Relaxed surfaces of CsBa6Ru4HfO18 (R3m)

Miller indices refer to the conventional cell with roughly a = 5.8 Å, c = 49.2 Å. A slab's termination, or an adsorbate's site, needn't be the most stable one. Unless it was free, the lattice is the bulk crystal's, which may come from another functional.

A (0001) slab (12 Ba, 2 Cs, 2 Hf, 36 O and 8 Ru atoms), relaxed in r2SCAN+rVV10 with the first 38 atoms held:
60
Lattice="5.8024 0 0 0 10.0425 0 0 0 32.7121" pbc="T T F"
Ba 2.901 5.004 12.803
Ba 0 10.025 12.803
O 1.355 2.549 12.868
O 4.448 2.549 12.868
O 0 4.894 12.868
O 1.547 7.57 12.868
O 4.256 7.57 12.868
O 2.901 9.915 12.868
Ru 0 3.33 14.063
Ru 2.901 8.351 14.063
Ba 2.901 1.657 15.126
Ba 0 6.678 15.126
O 0 1.751 15.287
O 1.368 4.115 15.288
O 4.435 4.115 15.288
O 2.901 6.773 15.287
O 1.534 9.137 15.288
O 4.269 9.137 15.288
Ru 0 3.328 16.565
Ru 2.901 8.349 16.565
O 1.427 2.503 17.587
O 4.375 2.503 17.587
O 0 4.976 17.584
Ba 2.901 5 17.562
O 1.474 7.524 17.587
O 4.329 7.524 17.587
Ba 0 10.022 17.562
O 2.901 9.997 17.584
Hf 2.901 1.651 18.854
Hf 0 6.672 18.854
O 1.445 0.811 19.971
O 4.358 0.811 19.971
O 2.901 3.331 19.975
O 1.456 5.832 19.971
O 4.346 5.832 19.971
O 0 8.352 19.975
Ba 0 3.323 20.186
Ba 2.901 8.344 20.186
Cs 2.901 5.012 8.412
O 0 1.714 10.545
O 1.392 4.13 10.494
O 4.41 4.13 10.494
O 2.901 6.742 10.5
O 1.501 9.165 10.552
O 4.302 9.165 10.552
Ba 2.901 1.584 10.761
Ba 0 6.752 10.836
Ru 0 3.318 11.402
Ru 2.901 8.363 11.406
Ru 0 10.015 21.247
Ru 2.901 5.003 21.266
Ba 2.901 1.516 22.225
O 2.901 6.572 22.219
O 1.367 9.233 22.209
O 4.435 9.233 22.209
O 0 1.552 22.258
O 1.535 4.211 22.262
O 4.267 4.211 22.262
Ba 0 6.792 22.277
Cs 0 3.341 24.303

A (10-14) slab (24 Ba, 4 Cs, 4 Hf, 72 O and 16 Ru atoms, net moment 1.6 μB), relaxed in r2SCAN+rVV10 with the first 68 atoms held:
120
Lattice="5.8024 0 0 0 17.6541 0 0 0 36.0205" pbc="T T F"
O 2.901 4.637 12.475
Ba 0 4.652 12.576
O 0 17.443 12.835
Ba 2.901 17.184 12.872
Ba 2.901 7.207 13.339
O 0 7.405 13.266
O 2.901 10.242 13.88
Ba 0 10.271 13.895
Ba 2.901 13.162 14.522
O 1.355 15.59 14.49
O 4.448 15.59 14.49
O 0 13.049 14.671
Ru 0 17.234 14.66
O 1.364 5.651 14.939
O 4.438 5.651 14.939
Cs 2.901 3.195 14.985
O 1.394 0.704 15.069
O 4.409 0.704 15.069
Ru 0 6.857 15.292
O 1.445 8.358 15.579
O 4.358 8.358 15.579
Ru 0 14.781 15.666
Hf 2.901 9.711 15.932
O 1.427 11.206 16.239
O 4.375 11.206 16.239
Ru 0 12.465 16.615
O 0 16.48 16.66
Ba 2.901 16.581 16.736
O 1.368 13.946 16.858
O 4.435 13.946 16.858
O 0 6.544 17.12
Ba 2.901 6.558 17.221
Ba 0 1.436 17.517
O 2.901 1.695 17.48
O 2.901 9.312 17.911
Ba 0 9.114 17.984
O 0 12.148 18.526
Ba 2.901 12.178 18.54
O 1.547 17.496 19.135
O 4.256 17.496 19.135
Ba 0 15.068 19.168
Ru 2.901 1.486 19.305
O 2.901 14.956 19.316
Cs 0 5.102 19.63
O 1.537 7.558 19.584
O 4.266 7.558 19.584
O 1.508 2.611 19.714
O 4.295 2.611 19.714
Ru 2.901 8.763 19.937
O 1.456 10.265 20.224
O 4.346 10.265 20.224
Ru 2.901 16.687 20.311
Hf 0 11.617 20.577
O 1.474 13.113 20.884
O 4.329 13.113 20.884
O 2.901 0.732 21.305
Ru 2.901 14.371 21.26
Ba 0 0.834 21.381
O 1.534 15.852 21.503
O 4.269 15.852 21.503
O 2.901 8.45 21.765
Ba 0 8.465 21.867
O 0 3.602 22.126
Ba 2.901 3.343 22.162
Ba 2.901 11.02 22.63
O 0 11.218 22.557
Ba 0 14.084 23.185
O 2.901 14.055 23.171
O 2.901 15.592 8.189
Ba 0 15.439 8.48
O 1.453 13.744 9.796
O 4.349 13.744 9.796
Ru 2.901 15.304 9.991
Cs 0 1.424 10.111
O 2.901 11.208 10.083
Ba 0 11.393 10.106
O 1.542 3.877 10.283
O 4.261 3.877 10.283
O 1.507 16.471 10.388
O 4.296 16.471 10.388
Ru 2.901 4.958 10.693
Ru 2.901 13.005 10.916
O 1.477 6.455 11.017
O 4.326 6.455 11.017
Hf 0 7.734 11.364
O 1.399 9.324 11.554
O 4.404 9.324 11.554
Ru 2.901 10.493 11.906
O 2.901 14.678 12.019
O 1.602 12.065 12.127
O 4.2 12.065 12.127
Ba 0 14.731 12.141
O 1.337 1.737 23.836
O 4.466 1.737 23.836
Ba 2.901 16.964 23.76
Ru 0 3.438 23.972
O 0 16.865 24.012
O 1.471 4.484 24.302
O 4.331 4.484 24.302
Cs 2.901 6.969 24.328
O 1.371 9.481 24.288
O 4.432 9.481 24.288
Ru 0 10.706 24.602
O 1.431 12.175 24.843
O 4.372 12.175 24.843
Ru 0 0.899 25.053
Hf 2.901 13.564 25.229
O 1.453 14.999 25.545
O 4.349 14.999 25.545
Ba 2.901 2.663 25.808
O 0 2.634 25.883
Ru 0 16.332 25.972
O 1.41 0.136 26.233
O 4.392 0.136 26.233
Ba 2.901 10.373 26.3
O 0 10.5 26.486
Ba 0 13.089 27.064
O 2.901 13.049 27.183
Ba 2.901 16.054 27.556
O 0 15.709 27.732

A (10-11) slab (36 Ba, 6 Cs, 6 Hf, 108 O and 24 Ru atoms), relaxed in r2SCAN+rVV10 with the first 74 atoms held:
180
Lattice="11.5983 0 0 2.8914 16.4173 0 0 0 31.196" pbc="T T F"
O 2.891 10.013 12.726
Ba 5.791 9.985 12.702
O 8.69 10.013 12.726
Ba 11.59 9.985 12.702
O 4.426 14.712 13.01
O 7.149 14.714 13.007
O 10.225 14.712 13.01
O 12.948 14.714 13.007
Ba 5.793 5.252 13.188
Ba 11.593 5.252 13.188
O 2.894 5.327 13.292
O 8.693 5.327 13.292
Cs 5.794 0.662 13.658
Cs 11.593 0.662 13.658
O 1.526 7.812 13.816
O 4.257 7.813 13.814
O 7.325 7.812 13.816
O 10.056 7.813 13.814
O 5.788 12.552 14.115
O 11.587 12.552 14.115
Ba 2.887 12.766 14.099
Ba 8.686 12.766 14.099
O 1.5 3.074 14.286
O 4.288 3.075 14.286
O 7.3 3.074 14.286
O 10.087 3.075 14.286
Ru 2.891 9.164 14.47
Ru 8.69 9.164 14.47
Ru 2.893 6.675 14.726
Ru 8.692 6.675 14.726
Ru 2.893 4.037 14.996
Ru 8.693 4.037 14.996
O 4.318 10.261 15.187
O 7.262 10.265 15.185
O 10.117 10.261 15.187
O 13.061 10.265 15.185
O 1.539 5.565 15.626
O 4.247 5.566 15.626
O 7.338 5.565 15.626
O 10.046 5.566 15.626
Ba 5.783 14.999 15.553
Ba 11.582 14.999 15.553
O 2.888 14.983 15.657
O 8.687 14.983 15.657
Hf 5.787 11.611 15.902
Hf 11.586 11.611 15.902
O 2.889 8.054 16.17
O 8.688 8.054 16.17
Ba 5.792 7.903 16.284
Ba 11.591 7.903 16.284
O 4.331 12.808 16.624
O 7.241 12.812 16.624
O 10.13 12.808 16.624
O 13.04 12.812 16.624
O 2.893 3.32 16.687
O 8.692 3.32 16.687
Ba 5.792 3.578 16.727
Ba 11.591 3.578 16.727
Ru 2.884 14.166 17.323
Ru 8.683 14.166 17.323
Ba 2.888 10.497 17.7
O 5.787 10.524 17.724
Ba 8.687 10.497 17.7
O 11.586 10.524 17.724
O 4.246 15.225 18.005
O 7.322 15.223 18.008
O 10.045 15.225 18.005
O 13.121 15.223 18.008
Ba 2.89 5.763 18.186
Ba 8.69 5.763 18.186
O 5.79 5.838 18.29
O 11.589 5.838 18.29
Cs 2.891 1.173 18.656
Cs 8.69 1.173 18.656
O 5.797 4.741 8.356
O 11.596 4.741 8.356
Ba 2.894 4.782 8.457
Ba 8.693 4.782 8.457
Cs 2.895 0.299 8.582
Cs 8.694 0.299 8.582
O 1.378 7.241 8.963
O 4.419 7.246 8.955
O 7.178 7.241 8.963
O 10.218 7.245 8.954
O 1.454 2.466 9.316
O 4.336 2.466 9.31
O 7.253 2.466 9.315
O 10.135 2.466 9.31
Ba 5.79 12.134 9.33
Ba 11.589 12.134 9.33
O 2.889 12.408 9.311
O 8.688 12.408 9.311
Ru 5.795 8.58 9.56
Ru 11.594 8.58 9.56
Ru 5.796 6.094 9.727
Ru 11.595 6.094 9.727
Ru 5.793 3.404 9.954
Ru 11.592 3.404 9.954
O 4.425 9.885 10.145
O 7.156 9.887 10.138
O 10.224 9.885 10.145
O 12.956 9.887 10.138
O 1.348 4.936 10.641
O 4.438 4.936 10.637
O 7.147 4.936 10.641
O 10.237 4.936 10.637
O 5.789 14.422 10.569
O 11.588 14.422 10.569
Hf 2.892 11.085 10.798
Hf 8.691 11.085 10.798
Ba 2.888 14.498 10.842
Ba 8.687 14.498 10.842
O 5.797 7.544 11.193
O 11.596 7.544 11.192
Ba 2.897 7.437 11.258
Ba 8.696 7.437 11.258
O 5.791 2.684 11.657
O 11.59 2.684 11.657
O 4.369 12.299 11.684
O 7.207 12.296 11.686
O 10.168 12.299 11.684
O 13.006 12.296 11.686
Ba 2.895 3.022 11.775
Ba 8.694 3.022 11.775
Ru 5.788 13.619 12.339
Ru 11.587 13.619 12.339
O 4.428 8.289 18.843
O 10.228 8.289 18.843
O 7.161 8.314 18.856
O 12.96 8.314 18.856
O 2.865 13.079 19.104
O 8.664 13.079 19.104
Ba 5.781 13.211 19.06
Ba 11.58 13.211 19.061
O 1.402 3.581 19.312
O 4.394 3.575 19.315
O 7.201 3.581 19.312
O 10.193 3.575 19.315
Ru 5.791 9.659 19.458
Ru 11.59 9.659 19.458
Ru 5.79 7.153 19.783
Ru 11.589 7.153 19.783
Ru 5.797 4.559 20.045
Ru 11.596 4.558 20.045
O 4.337 10.78 20.083
O 7.161 10.833 20.126
O 10.136 10.779 20.083
O 12.961 10.833 20.126
Ba 2.95 15.452 20.43
Ba 8.749 15.452 20.43
O 4.4 6.049 20.63
O 10.199 6.049 20.63
O 1.389 6.054 20.626
O 7.188 6.054 20.625
Hf 2.956 12.044 20.976
Hf 8.755 12.044 20.976
O 5.477 15.654 20.952
O 11.275 15.655 20.953
Ba 2.885 8.472 21.138
Ba 8.684 8.471 21.138
O 5.781 8.63 21.202
O 11.58 8.63 21.202
Ba 2.9 3.99 21.471
Ba 8.698 3.99 21.471
O 4.46 13.215 21.541
O 10.259 13.215 21.54
O 7.167 13.286 21.586
O 12.966 13.287 21.585
O 5.805 3.771 21.686
O 11.604 3.771 21.686
Ru 6.035 14.595 22.337
Ru 11.833 14.595 22.337
O 2.886 10.753 22.484
O 8.686 10.752 22.484
Ba 5.769 11.097 22.58
Ba 11.568 11.097 22.58
O 7.402 15.654 22.732
O 13.2 15.656 22.731
O 5.238 14.294 23.818
O 11.039 14.292 23.818

A (10-17) slab (36 Ba, 6 Cs, 6 Hf, 108 O and 24 Ru atoms), relaxed in r2SCAN+rVV10 with the first 84 atoms held:
180
Lattice="11.5983 0 0 -2.9143 20.1015 0 0 0 29.4486" pbc="T T F"
Ba -0.003 5.823 12.272
Ba 5.796 5.823 12.272
O -0.012 19.937 12.33
O 5.787 19.937 12.33
Ba 2.901 2.716 12.442
Ba 8.7 2.716 12.442
O 0.001 2.752 12.45
O 5.8 2.752 12.45
O 2.898 5.645 12.392
O 8.697 5.645 12.392
Ba 2.894 8.484 12.422
Ba 8.693 8.484 12.422
O -0.002 8.521 12.521
O 5.797 8.521 12.521
Ba 2.891 19.863 12.503
Ba 8.69 19.863 12.503
O -1.362 17.507 13.095
O 1.346 17.508 13.095
O 4.437 17.507 13.095
O 7.145 17.508 13.095
O -1.401 14.679 13.171
O 1.387 14.68 13.171
O 4.399 14.679 13.171
O 7.186 14.68 13.171
Ru -0.008 15.868 13.309
Ru 5.791 15.868 13.309
Cs 2.892 12.275 13.826
Cs 8.692 12.275 13.826
Ru 0.002 2.883 14.385
Ru 5.801 2.883 14.385
Hf 2.897 5.718 14.41
Hf 8.696 5.718 14.41
O 1.441 7.115 14.442
O 4.351 7.118 14.439
O 7.24 7.115 14.442
O 10.151 7.118 14.439
Ru -0.006 8.641 14.372
Ru 5.794 8.641 14.372
O -1.367 9.898 14.441
O 1.356 9.899 14.438
O 4.432 9.898 14.441
O 7.155 9.899 14.438
O 1.368 1.384 14.488
O 4.436 1.384 14.489
O 7.167 1.384 14.488
O 10.235 1.384 14.489
O 1.428 4.191 14.461
O 4.372 4.193 14.458
O 7.227 4.191 14.461
O 10.171 4.193 14.458
Ba 2.891 16.331 15.038
Ba 8.69 16.331 15.038
O -0.008 16.087 15.132
O 5.791 16.087 15.132
Ba -0.011 18.952 15.218
Ba 5.789 18.952 15.218
O 2.889 19.069 15.271
O 8.688 19.069 15.271
Ru 0.003 0.85 15.844
Ru 5.802 0.85 15.844
O -0.001 2.765 16.412
O 5.798 2.765 16.412
Ba 2.893 8.752 16.354
Ba 8.693 8.752 16.354
Ba -0.002 5.645 16.524
Ba 5.797 5.645 16.524
O 2.898 5.681 16.532
O 8.697 5.681 16.532
O -0.005 8.574 16.474
O 5.795 8.574 16.474
Ba -0.009 11.413 16.504
Ba 5.79 11.413 16.504
Ba 2.903 2.691 16.585
Ba 8.702 2.691 16.585
O 2.895 11.45 16.603
O 8.694 11.45 16.603
O 1.358 0.336 17.177
O 4.448 0.335 17.177
O 7.157 0.336 17.177
O 10.247 0.335 17.177
O -1.516 17.609 17.253
O 1.496 17.608 17.253
O 4.283 17.609 17.253
O 7.295 17.608 17.253
O -0.001 3.111 8.295
O 5.798 3.112 8.295
Ba 2.898 2.915 8.394
Ba 8.697 2.915 8.394
O 2.895 5.438 8.416
O 8.694 5.438 8.416
Ba -0.001 5.671 8.538
Ba 5.798 5.671 8.538
O 1.109 11.967 9.296
O 6.908 11.968 9.296
Cs -0.092 9.331 9.75
Cs 5.707 9.331 9.75
O 3.386 13.915 9.944
O 9.186 13.917 9.941
Ru 2.696 12.274 9.977
Ru 8.496 12.276 9.975
Hf -0.001 2.742 10.237
Hf 5.798 2.742 10.237
O 1.533 1.359 10.271
O 4.264 1.357 10.263
O 7.332 1.359 10.271
O 10.063 1.357 10.263
Ru 2.893 5.671 10.311
Ru 8.692 5.671 10.311
O 4.258 6.944 10.321
O 10.057 6.944 10.321
O 1.536 6.957 10.324
O 7.335 6.957 10.324
O 1.47 4.2 10.426
O 4.315 4.192 10.427
O 7.269 4.2 10.426
O 10.114 4.192 10.427
Ru -0.012 20.082 10.396
Ru 5.787 20.082 10.396
O -1.383 18.613 10.498
O 1.37 18.621 10.503
O 4.416 18.613 10.498
O 7.169 18.621 10.503
O 3.558 11.085 10.972
O 9.358 11.088 10.97
Ba 2.9 16.354 11.095
Ba 8.7 16.354 11.095
Ba -0.115 13.475 11.219
Ba 5.684 13.475 11.22
O 0.004 16.066 11.184
O 5.804 16.066 11.184
Ru -0.005 17.983 11.732
Ru 5.794 17.983 11.732
Ru 2.888 18.81 17.417
Ru 8.687 18.81 17.417
Cs -0.011 15.224 18.207
Cs 5.788 15.224 18.207
Ru 2.89 11.615 18.407
Ru 8.689 11.614 18.407
Ru 2.896 5.781 18.453
Ru 8.695 5.781 18.453
O 1.5 7.103 18.457
O 4.295 7.103 18.467
O 7.299 7.103 18.457
O 10.094 7.103 18.467
O -1.533 12.742 18.518
O 1.518 12.746 18.512
O 4.266 12.742 18.518
O 7.317 12.746 18.512
O 1.59 4.297 18.594
O 4.203 4.297 18.593
O 7.389 4.297 18.594
O 10.002 4.297 18.593
Hf -0.009 8.693 18.607
Hf 5.79 8.693 18.607
O 1.532 10.016 18.586
O 4.248 10.011 18.596
O 7.331 10.016 18.586
O 10.047 10.011 18.596
Ba -0.013 19.332 18.999
Ba 5.787 19.332 18.999
Ba -0.001 2.003 19.171
Ba 5.798 2.003 19.171
O 2.888 19.153 19.245
O 8.687 19.153 19.245
O 2.898 1.841 19.325
O 8.697 1.841 19.325
Ru 2.896 3.564 20.141
Ru 8.696 3.564 20.141
O 2.895 5.689 20.436
O 8.694 5.689 20.436
Ba 2.882 8.507 20.418
Ba 8.681 8.507 20.418
Ba -0.004 5.594 20.522
Ba 5.795 5.594 20.522
O 0.018 8.235 20.542
O 5.818 8.235 20.542
O 1.444 3.31 21.14
O 4.348 3.312 21.141
O 7.243 3.31 21.14
O 10.147 3.312 21.141

A (10-14) slab (24 Ba, 4 Cs, 4 Hf, 72 O and 16 Ru atoms, net moment 0.6 μB), relaxed in r2SCAN+rVV10 with the first 64 atoms held:
120
Lattice="5.8024 0 0 0 17.6541 0 0 0 34.7019" pbc="T T F"
O 0 2.731 12.475
Ba 2.901 2.745 12.576
O 2.901 15.536 12.835
Ba 0 15.277 12.872
Ba 0 5.301 13.339
O 2.901 5.499 13.266
O 0 8.335 13.88
Ba 2.901 8.365 13.895
Ba 0 11.255 14.522
O 1.547 13.683 14.49
O 4.256 13.683 14.49
O 2.901 11.143 14.671
Ru 2.901 15.328 14.66
O 1.537 3.745 14.939
O 4.266 3.745 14.939
Cs 0 1.289 14.985
O 1.508 16.452 15.069
O 4.295 16.452 15.069
Ru 2.901 4.95 15.292
O 1.456 6.452 15.579
O 4.346 6.452 15.579
Ru 2.901 12.874 15.666
Hf 0 7.804 15.932
O 1.474 9.3 16.239
O 4.329 9.3 16.239
Ru 2.901 10.558 16.615
O 2.901 14.573 16.66
Ba 0 14.675 16.736
O 1.534 12.039 16.858
O 4.269 12.039 16.858
O 2.901 4.637 17.12
Ba 0 4.652 17.221
Ba 2.901 17.184 17.517
O 0 17.443 17.48
O 0 7.405 17.911
Ba 2.901 7.207 17.984
O 2.901 10.242 18.526
Ba 0 10.271 18.54
O 1.355 15.59 19.135
O 4.448 15.59 19.135
Ba 2.901 13.162 19.168
O 0 13.049 19.316
Ru 0 17.234 19.305
Cs 2.901 3.195 19.63
O 1.364 5.651 19.584
O 4.438 5.651 19.584
O 1.394 0.704 19.714
O 4.409 0.704 19.714
Ru 0 6.857 19.937
O 1.445 8.358 20.224
O 4.358 8.358 20.224
Ru 0 14.781 20.311
Hf 2.901 9.711 20.577
O 1.427 11.206 20.884
O 4.375 11.206 20.884
Ru 0 12.465 21.26
O 0 16.48 21.305
Ba 2.901 16.581 21.381
O 1.368 13.946 21.503
O 4.435 13.946 21.503
O 0 6.544 21.765
Ba 2.901 6.558 21.867
O 2.901 1.695 22.126
Ba 0 1.436 22.162
O 0 13.63 8.148
Ba 2.901 13.418 8.489
O 0 3.755 8.807
Ba 2.901 3.474 8.874
O 2.901 6.51 9.298
Ba 0 6.268 9.4
O 1.401 11.733 9.813
O 4.402 11.733 9.813
O 0 9.141 9.998
Ba 2.901 9.24 10.019
Ru 0 13.35 9.955
O 1.428 1.857 10.3
O 4.374 1.857 10.3
Cs 2.901 17.023 10.268
O 1.41 14.481 10.39
O 4.393 14.481 10.39
Ru 0 2.988 10.596
Ru 0 10.931 10.929
O 1.466 4.518 10.95
O 4.337 4.518 10.95
Hf 2.901 5.917 11.255
O 1.416 7.375 11.638
O 4.386 7.375 11.638
Ru 0 8.642 11.969
O 0 12.617 11.96
Ba 2.901 12.707 12.143
O 1.374 10.119 12.158
O 4.429 10.119 12.158
Ba 0 9.109 22.571
O 2.901 9.369 22.585
O 0 12.091 23.202
Ba 2.901 12.13 23.17
O 1.535 17.499 23.788
O 4.267 17.499 23.788
Ba 0 15.08 23.857
Ru 2.901 1.509 23.965
O 2.901 14.881 23.964
O 1.532 7.574 24.21
O 4.271 7.574 24.21
O 1.438 2.56 24.316
O 4.364 2.56 24.316
Cs 0 5.024 24.28
Ru 2.901 8.785 24.662
O 1.39 10.215 24.989
O 4.412 10.215 24.989
Ru 2.901 16.702 25.021
Hf 0 11.662 25.092
O 1.467 13.045 25.549
O 4.336 13.045 25.549
Ba 0 0.719 25.831
Ru 2.901 14.274 25.77
O 2.901 0.709 25.929
O 1.555 15.78 26.068
O 4.247 15.78 26.068
Ba 0 8.283 26.184
O 2.901 8.359 26.434

A (11-20) slab (24 Ba, 4 Cs, 4 Hf, 72 O and 16 Ru atoms), relaxed in r2SCAN+rVV10:
120
Lattice="10.0425 0 0 3.3394 16.3321 0 0 0 27.9965" pbc="T T F"
O 7.574 7.14 8.36
O 12.502 14.026 8.441
O 5.844 4.65 8.51
O 5.894 9.523 8.531
O 7.424 2.099 8.561
O 9.13 12.169 8.659
Cs 6.672 16.306 9.382
Ru 6.731 8.35 9.631
Ba 6.727 11.902 9.636
O 4.963 13.914 9.607
Ru 6.558 3.171 9.71
O 8.144 4.645 9.715
Ru 6.673 5.929 9.654
O 5.111 7.159 9.73
O 8.411 9.398 9.724
O 11.814 11.672 9.716
Ru 3.305 13.104 9.718
Ba 3.512 4.6 9.838
Ba 3.489 9.38 9.798
Hf 9.957 10.816 9.758
Ba 10.217 14.164 9.763
O 4.926 2.346 9.927
Ba 9.679 2.473 9.877
Ba 9.833 6.91 9.851
O 2.209 2.27 10.851
O 10.974 9.256 10.903
O 10.876 4.641 10.995
O 5.88 4.743 11.047
O 4.268 11.68 10.997
O 2.486 7.037 11.096
O 7.528 7.065 11.064
O 7.719 13.982 11.058
O 7.374 2.402 11.227
O 5.973 9.366 11.195
O 12.687 13.996 11.177
O 9.328 11.645 11.372
Ru 1.629 3.208 12.362
O 9.999 2.375 12.455
O 3.266 4.531 12.452
Ru 1.681 5.794 12.453
O 10.163 7.089 12.523
Ru 11.74 8.328 12.464
O 3.377 9.389 12.51
O 6.74 11.821 12.537
O 10.006 14.036 12.55
Ba 5.102 14.06 12.542
Cs 8.343 0.03 12.649
Ba 8.288 4.608 12.622
Ba 5.074 6.914 12.634
Ba 8.374 9.298 12.605
Hf 5.08 10.634 12.567
Ba 11.783 11.927 12.619
Ru 8.416 13.078 12.558
Ba 5.054 2.529 12.695
O 2.42 2.179 13.678
O 10.963 4.595 13.816
O 2.459 7.076 13.832
O 7.581 14.135 13.818
O 10.916 9.462 13.868
O 4.178 11.884 13.906
O 5.894 9.463 14.136
O 9.199 11.883 14.099
O 5.941 4.598 14.181
O 7.48 7.077 14.169
O 12.602 14.136 14.19
O 7.441 2.187 14.313
Ba 10.075 2.528 15.301
Cs 3.322 0.029 15.354
Ba 3.267 4.609 15.376
Ba 10.095 6.913 15.367
Ba 3.353 9.296 15.398
Hf 10.102 10.633 15.438
Ba 6.761 11.927 15.386
Ru 3.395 13.077 15.449
O 4.979 2.376 15.539
O 8.288 4.533 15.545
Ru 6.702 5.795 15.547
O 5.142 7.088 15.479
Ru 6.719 8.328 15.539
O 8.398 9.388 15.495
O 11.761 11.82 15.467
O 4.985 14.035 15.458
Ba 10.123 14.059 15.463
Ru 6.65 3.21 15.633
O 4.307 11.642 16.633
O 2.354 2.403 16.766
O 10.994 9.364 16.809
O 7.667 13.995 16.83
O 7.507 7.035 16.906
O 2.507 7.063 16.938
O 12.741 13.98 16.949
O 5.856 4.639 17.005
O 10.902 4.742 16.952
O 9.289 11.678 17.008
O 7.233 2.268 17.141
O 5.953 9.253 17.101
O 9.948 2.342 18.067
Ba 4.659 2.472 18.118
Ba 8.534 4.597 18.16
Ba 4.813 6.906 18.151
Ba 8.51 9.377 18.206
Hf 4.936 10.813 18.246
Ba 5.197 14.162 18.244
Ru 1.538 3.168 18.284
O 3.123 4.641 18.284
Ru 1.652 5.925 18.347
O 10.132 7.155 18.271
O 3.39 9.395 18.279
O 6.793 11.669 18.288
Ru 8.327 13.102 18.288
Ru 1.711 8.347 18.372
Ba 11.749 11.899 18.369
O 9.985 13.911 18.4
Cs 11.693 16.306 18.618
O 4.109 12.166 19.347
O 2.404 2.092 19.43
O 10.866 4.645 19.489
O 10.916 9.518 19.473
O 2.553 7.134 19.641
O 7.481 14.022 19.566

A (0001) slab (12 Ba, 2 Cs, 2 Hf, 36 O and 8 Ru atoms, net moment 4.9 μB), relaxed in r2SCAN+rVV10 with the first 28 atoms held:
60
Lattice="5.8024 0 0 0 10.0425 0 0 0 30.45" pbc="T T F"
Ba 2.901 5.004 12.803
Ba 0 10.025 12.803
O 1.355 2.549 12.868
O 4.448 2.549 12.868
O 0 4.894 12.868
O 1.547 7.57 12.868
O 4.256 7.57 12.868
O 2.901 9.915 12.868
Ru 0 3.33 14.063
Ru 2.901 8.351 14.063
Ba 2.901 1.657 15.126
Ba 0 6.678 15.126
O 0 1.751 15.287
O 1.368 4.115 15.288
O 4.435 4.115 15.288
O 2.901 6.773 15.287
O 1.534 9.137 15.288
O 4.269 9.137 15.288
Ru 0 3.328 16.565
Ru 2.901 8.349 16.565
O 1.427 2.503 17.587
O 4.375 2.503 17.587
O 0 4.976 17.584
Ba 2.901 5 17.562
O 1.474 7.524 17.587
O 4.329 7.524 17.587
Ba 0 10.022 17.562
O 2.901 9.997 17.584
Cs 2.901 4.999 8.44
Cs 0 10.023 8.438
O 0 1.726 10.506
O 1.388 4.131 10.51
O 4.415 4.131 10.51
O 2.901 6.747 10.506
O 1.513 9.152 10.509
O 4.29 9.152 10.509
Ba 2.901 1.658 10.911
Ba 0 6.678 10.911
Ru 2.901 8.348 11.45
Ru 0 3.327 11.452
Hf 2.901 1.651 18.877
Hf 0 6.675 18.877
O 1.44 0.808 19.966
O 4.363 0.808 19.966
O 2.901 3.339 19.965
O 1.461 5.83 19.968
O 4.342 5.83 19.968
O 0 8.36 19.968
Ba 0 3.325 20.182
Ba 2.901 8.347 20.18
Ru 2.901 5.001 21.262
Ru 0 10.019 21.26
O 0 1.55 22.188
O 1.54 4.212 22.188
O 4.263 4.212 22.188
O 2.901 6.574 22.187
O 1.363 9.235 22.187
O 4.439 9.235 22.187
Ba 2.901 1.653 22.373
Ba 0 6.671 22.372
